Relaxed structures: P-3m1 Rb2PtC2(10-10) on Fm-3m LiBr(100)

5 cells of Rb2PtC2(10-10) on 9 of LiBr(100), with [2-423] along [011]; the film is strained by −0.5% and −3.5% in the plane and +2.6% along its normal. The learned potential PET-MAD placed the film on the substrate, for up to three pairs of terminations. DFT then relaxed up to 6 Å on each side of the interface, with the rest of the substrate held and the rest of the film rigid, and the same atoms of each slab alone.

The interface (63 Br, 50 C, 63 Li, 25 Pt and 50 Rb atoms), relaxed in r2SCAN+rVV10:
251
Lattice="11.5434 0 0 0 11.5434 0 0 0 56" pbc="T T F"
Br 1.925 1.92 7.165
Br 5.773 1.92 7.165
Br 9.621 1.92 7.165
Br 1.925 5.768 7.165
Br 5.773 5.768 7.165
Br 9.621 5.768 7.165
Br 1.925 9.615 7.165
Br 5.773 9.615 7.165
Br 9.621 9.615 7.165
Li 0.002 0.001 7.399
Li 3.85 0.001 7.399
Li 7.697 0.001 7.399
Li 0.002 3.849 7.399
Li 3.85 3.849 7.399
Li 7.697 3.849 7.399
Li 0.002 7.697 7.399
Li 3.85 7.697 7.399
Li 7.697 7.697 7.399
Li 1.936 1.931 9.878
Li 5.784 1.931 9.878
Li 9.631 1.931 9.878
Li 1.936 5.779 9.878
Li 5.784 5.779 9.878
Li 9.631 5.779 9.878
Li 1.936 9.627 9.878
Li 5.784 9.627 9.878
Li 9.631 9.627 9.878
Br 0.002 3.845 9.962
Br 3.849 3.845 9.962
Br 7.697 3.845 9.962
Br 0.002 7.692 9.962
Br 3.849 7.692 9.962
Br 7.697 7.692 9.962
Br 0.002 11.54 9.962
Br 3.849 11.54 9.962
Br 7.697 11.54 9.962
Li 0 0 12.645
Li 3.848 0 12.645
Li 7.696 0 12.645
Br 1.924 1.924 12.645
Br 5.772 1.924 12.645
Br 9.62 1.924 12.645
Li 0 3.848 12.645
Li 3.848 3.848 12.645
Li 7.696 3.848 12.645
Br 1.924 5.772 12.645
Br 5.772 5.772 12.645
Br 9.62 5.772 12.645
Li 0 7.696 12.645
Li 3.848 7.696 12.645
Li 7.696 7.696 12.645
Br 1.924 9.62 12.645
Br 5.772 9.62 12.645
Br 9.62 9.62 12.645
Br 0 0 15.366
Br 3.848 0 15.366
Br 7.696 0 15.366
Li 1.924 1.924 15.366
Li 5.772 1.924 15.366
Li 9.62 1.924 15.366
Br 0 3.848 15.366
Br 3.848 3.848 15.366
Br 7.696 3.848 15.366
Li 1.924 5.772 15.366
Li 5.772 5.772 15.366
Li 9.62 5.772 15.366
Br 0 7.696 15.366
Br 3.848 7.696 15.366
Br 7.696 7.696 15.366
Li 1.924 9.62 15.366
Li 5.772 9.62 15.366
Li 9.62 9.62 15.366
Li 0 0 18.087
Li 3.848 0 18.087
Li 7.696 0 18.087
Br 1.924 1.924 18.087
Br 5.772 1.924 18.087
Br 9.62 1.924 18.087
Li 0 3.848 18.087
Li 3.848 3.848 18.087
Li 7.696 3.848 18.087
Br 1.924 5.772 18.087
Br 5.772 5.772 18.087
Br 9.62 5.772 18.087
Li 0 7.696 18.087
Li 3.848 7.696 18.087
Li 7.696 7.696 18.087
Br 1.924 9.62 18.087
Br 5.772 9.62 18.087
Br 9.62 9.62 18.087
Br 3.843 0.005 20.807
Br 7.696 0.002 20.788
Br 11.533 0.004 20.835
Br -0.001 3.846 20.782
Br 3.84 3.832 20.828
Br 7.709 3.86 20.836
Br 0.009 7.685 20.827
Br 3.85 7.692 20.792
Br 7.699 7.693 20.805
Li 1.917 1.901 20.885
Li 5.782 1.945 20.872
Li 9.606 1.925 20.887
Li 1.944 5.767 20.887
Li 5.769 5.751 20.868
Li 9.619 5.789 20.884
Li 1.91 9.63 20.867
Li 5.768 9.621 20.883
Li 9.637 9.607 20.873
Li 11.542 3.856 23.293
Li 7.709 11.499 23.343
Li 3.899 0.024 23.398
Li 3.846 7.732 23.36
Li 7.635 7.694 23.39
Li 11.466 0.021 23.512
Li 3.799 3.771 23.479
Li 7.752 3.91 23.519
Li 0.078 7.653 23.472
Br 5.779 1.924 23.59
Br 9.6 1.946 23.639
Br 1.951 5.736 23.629
Br 5.771 5.777 23.584
Br 1.934 9.611 23.584
Br 5.769 9.629 23.599
Br 9.603 9.613 23.593
Br 1.884 1.901 23.666
Br 9.661 5.795 23.671
Rb 0.041 3.719 26.817
Rb 7.002 1.383 26.887
Rb 4.622 6.056 26.918
Rb 9.293 8.279 26.893
Rb 2.338 10.694 26.919
C 9.955 1.258 28.314
Pt 3.899 1.824 28.331
C 3.005 3.556 28.311
Pt 8.502 4.125 28.315
C 7.615 5.859 28.315
C 0.684 8.166 28.331
C 5.326 10.486 28.344
Pt 10.812 11.053 28.323
C 4.773 0.079 28.379
C 9.394 2.39 28.361
C 2.416 4.672 28.376
Pt 1.539 6.416 28.352
C 7.051 6.989 28.384
Pt 6.188 8.738 28.361
C 0.129 9.301 28.367
Rb 0.951 1.924 29.981
Rb 5.571 4.206 29.984
Rb 10.168 6.508 29.996
Rb 3.249 8.822 29.988
Rb 7.892 11.134 29.988
Rb 4.535 0.492 31.474
Rb 9.15 2.806 31.47
Rb 2.224 5.113 31.48
Rb 6.837 7.424 31.485
Rb 11.459 9.73 31.473
C 7.493 0.095 33.081
Pt 1.504 0.686 33.089
C 7.058 1.275 33.102
C 0.567 2.404 33.081
Pt 6.121 2.995 33.089
C 0.132 3.584 33.102
C 5.185 4.713 33.081
Pt 10.738 5.304 33.089
C 4.749 5.893 33.102
C 9.802 7.021 33.081
Pt 3.812 7.613 33.089
C 9.366 8.201 33.102
C 2.876 9.33 33.081
Pt 8.43 9.921 33.089
C 2.44 10.51 33.102
Rb 10.086 0.809 34.71
Rb 3.16 3.118 34.71
Rb 7.777 5.427 34.71
Rb 0.851 7.735 34.71
Rb 5.468 10.044 34.71
Rb 6.787 1.701 36.229
Rb 11.404 4.01 36.229
Rb 4.478 6.319 36.229
Rb 9.096 8.627 36.229
Rb 2.17 10.936 36.229
C 9.802 1.25 37.837
Pt 3.812 1.841 37.846
C 2.876 3.558 37.837
Pt 8.43 4.149 37.846
C 7.493 5.867 37.837
Pt 1.504 6.458 37.846
C 0.567 8.176 37.837
Pt 6.121 8.767 37.846
C 5.185 10.484 37.837
Pt 10.738 11.076 37.846
C 4.749 0.121 37.859
C 9.366 2.43 37.859
C 2.44 4.738 37.859
C 7.058 7.047 37.859
C 0.132 9.356 37.859
Rb 0.851 1.964 39.467
Rb 5.468 4.272 39.467
Rb 10.086 6.581 39.467
Rb 3.16 8.89 39.467
Rb 7.777 11.198 39.467
Rb 4.478 0.547 40.986
Rb 9.096 2.856 40.986
Rb 2.17 5.164 40.986
Rb 6.787 7.473 40.986
Rb 11.404 9.782 40.986
C 7.493 0.095 42.594
Pt 1.504 0.686 42.603
C 7.058 1.275 42.616
C 0.567 2.404 42.594
Pt 6.121 2.995 42.603
C 0.132 3.584 42.616
C 5.185 4.713 42.594
Pt 10.738 5.304 42.603
C 4.749 5.893 42.616
C 9.802 7.021 42.594
Pt 3.812 7.613 42.603
C 9.366 8.201 42.616
C 2.876 9.33 42.594
Pt 8.43 9.921 42.603
C 2.44 10.51 42.616
Rb 10.029 0.856 44.208
Rb 3.103 3.164 44.208
Rb 7.721 5.473 44.208
Rb 0.795 7.782 44.208
Rb 5.412 10.09 44.208
Rb 6.681 1.776 45.668
Rb 11.299 4.084 45.668
Rb 4.372 6.393 45.668
Rb 8.99 8.702 45.668
Rb 2.064 11.011 45.668
C 4.656 0.047 47.298
C 9.835 1.226 47.262
Pt 3.781 1.791 47.316
C 9.273 2.356 47.298
C 2.909 3.535 47.262
Pt 8.398 4.1 47.316
C 2.347 4.665 47.298
C 7.527 5.843 47.262
Pt 1.472 6.408 47.316
C 6.965 6.973 47.298
C 0.601 8.152 47.262
Pt 6.09 8.717 47.316
C 0.039 9.282 47.298
C 5.218 10.461 47.262
Pt 10.707 11.026 47.316
Rb 7.557 0.017 48.794
Rb 0.631 2.326 48.794
Rb 5.248 4.635 48.794
Rb 9.866 6.944 48.794
Rb 2.939 9.252 48.794

The strained slab of P-3m1 Rb2PtC2(10-10) alone (50 C, 25 Pt and 50 Rb atoms), relaxed in r2SCAN+rVV10:
125
Lattice="11.5434 0 0 0 11.5434 0 0 0 35.84" pbc="T T F"
Rb 6.951 1.434 6.963
Rb 0.025 3.742 6.963
Rb 4.642 6.051 6.963
Rb 9.26 8.36 6.963
Rb 2.334 10.668 6.963
C 9.89 1.328 8.416
Pt 3.837 1.893 8.432
C 2.964 3.637 8.416
Pt 8.454 4.202 8.432
C 7.581 5.946 8.416
Pt 1.528 6.511 8.432
C 0.655 8.255 8.416
Pt 6.146 8.819 8.432
C 5.273 10.563 8.416
Pt 10.763 11.128 8.432
C 4.707 0.149 8.462
C 9.325 2.458 8.462
C 2.398 4.767 8.462
C 7.016 7.076 8.461
C 0.09 9.384 8.461
Rb 0.922 1.951 10.086
Rb 5.54 4.26 10.086
Rb 10.157 6.568 10.086
Rb 3.231 8.877 10.086
Rb 7.848 11.186 10.086
Rb 4.511 0.546 11.562
Rb 9.128 2.854 11.562
Rb 2.202 5.163 11.562
Rb 6.819 7.472 11.562
Rb 11.437 9.781 11.562
C 7.477 0.136 13.156
Pt 1.487 0.727 13.164
C 7.042 1.315 13.177
C 0.551 2.444 13.156
Pt 6.105 3.036 13.164
C 0.116 3.624 13.177
C 5.169 4.753 13.156
Pt 10.722 5.344 13.164
C 4.733 5.933 13.177
C 9.786 7.062 13.156
Pt 3.796 7.653 13.164
C 9.35 8.242 13.177
C 2.86 9.37 13.156
Pt 8.414 9.961 13.164
C 2.424 10.55 13.177
Rb 10.069 0.85 14.785
Rb 3.143 3.158 14.785
Rb 7.761 5.467 14.785
Rb 0.835 7.776 14.785
Rb 5.452 10.084 14.785
Rb 6.771 1.742 16.304
Rb 11.388 4.05 16.304
Rb 4.462 6.359 16.304
Rb 9.08 8.668 16.304
Rb 2.154 10.976 16.304
C 4.733 0.161 17.934
C 9.786 1.29 17.913
Pt 3.796 1.881 17.921
C 9.35 2.47 17.934
C 2.86 3.599 17.913
Pt 8.414 4.19 17.921
C 2.424 4.779 17.934
C 7.477 5.907 17.913
Pt 1.487 6.498 17.921
C 7.042 7.087 17.934
C 0.551 8.216 17.913
Pt 6.105 8.807 17.921
C 0.116 9.396 17.934
C 5.169 10.525 17.913
Pt 10.722 11.116 17.921
Rb 0.835 2.004 19.542
Rb 5.452 4.313 19.542
Rb 10.069 6.621 19.542
Rb 3.143 8.93 19.542
Rb 7.761 11.239 19.542
Rb 4.462 0.587 21.061
Rb 9.08 2.896 21.061
Rb 2.154 5.205 21.061
Rb 6.771 7.513 21.061
Rb 11.388 9.822 21.061
C 7.477 0.136 22.669
Pt 1.487 0.727 22.678
C 7.042 1.315 22.691
C 0.551 2.444 22.669
Pt 6.105 3.036 22.678
C 0.116 3.624 22.691
C 5.169 4.753 22.669
Pt 10.722 5.344 22.678
C 4.733 5.933 22.691
C 9.786 7.062 22.669
Pt 3.796 7.653 22.678
C 9.35 8.242 22.691
C 2.86 9.37 22.669
Pt 8.414 9.961 22.678
C 2.424 10.55 22.691
Rb 10.013 0.896 24.283
Rb 3.087 3.205 24.283
Rb 7.705 5.513 24.283
Rb 0.779 7.822 24.283
Rb 5.396 10.131 24.283
Rb 6.665 1.816 25.744
Rb 11.282 4.125 25.744
Rb 4.356 6.433 25.744
Rb 8.974 8.742 25.744
Rb 2.048 11.051 25.744
C 9.819 1.266 27.337
C 2.893 3.575 27.337
C 7.511 5.884 27.337
C 0.585 8.192 27.337
C 5.202 10.501 27.337
C 4.64 0.088 27.373
Pt 3.765 1.831 27.391
C 9.257 2.396 27.373
Pt 8.382 4.14 27.391
C 2.331 4.705 27.373
Pt 1.456 6.449 27.391
C 6.949 7.014 27.373
Pt 6.073 8.757 27.391
C 0.023 9.322 27.373
Pt 10.691 11.066 27.391
Rb 7.541 0.058 28.869
Rb 0.615 2.366 28.869
Rb 5.232 4.675 28.869
Rb 9.85 6.984 28.869
Rb 2.923 9.292 28.869
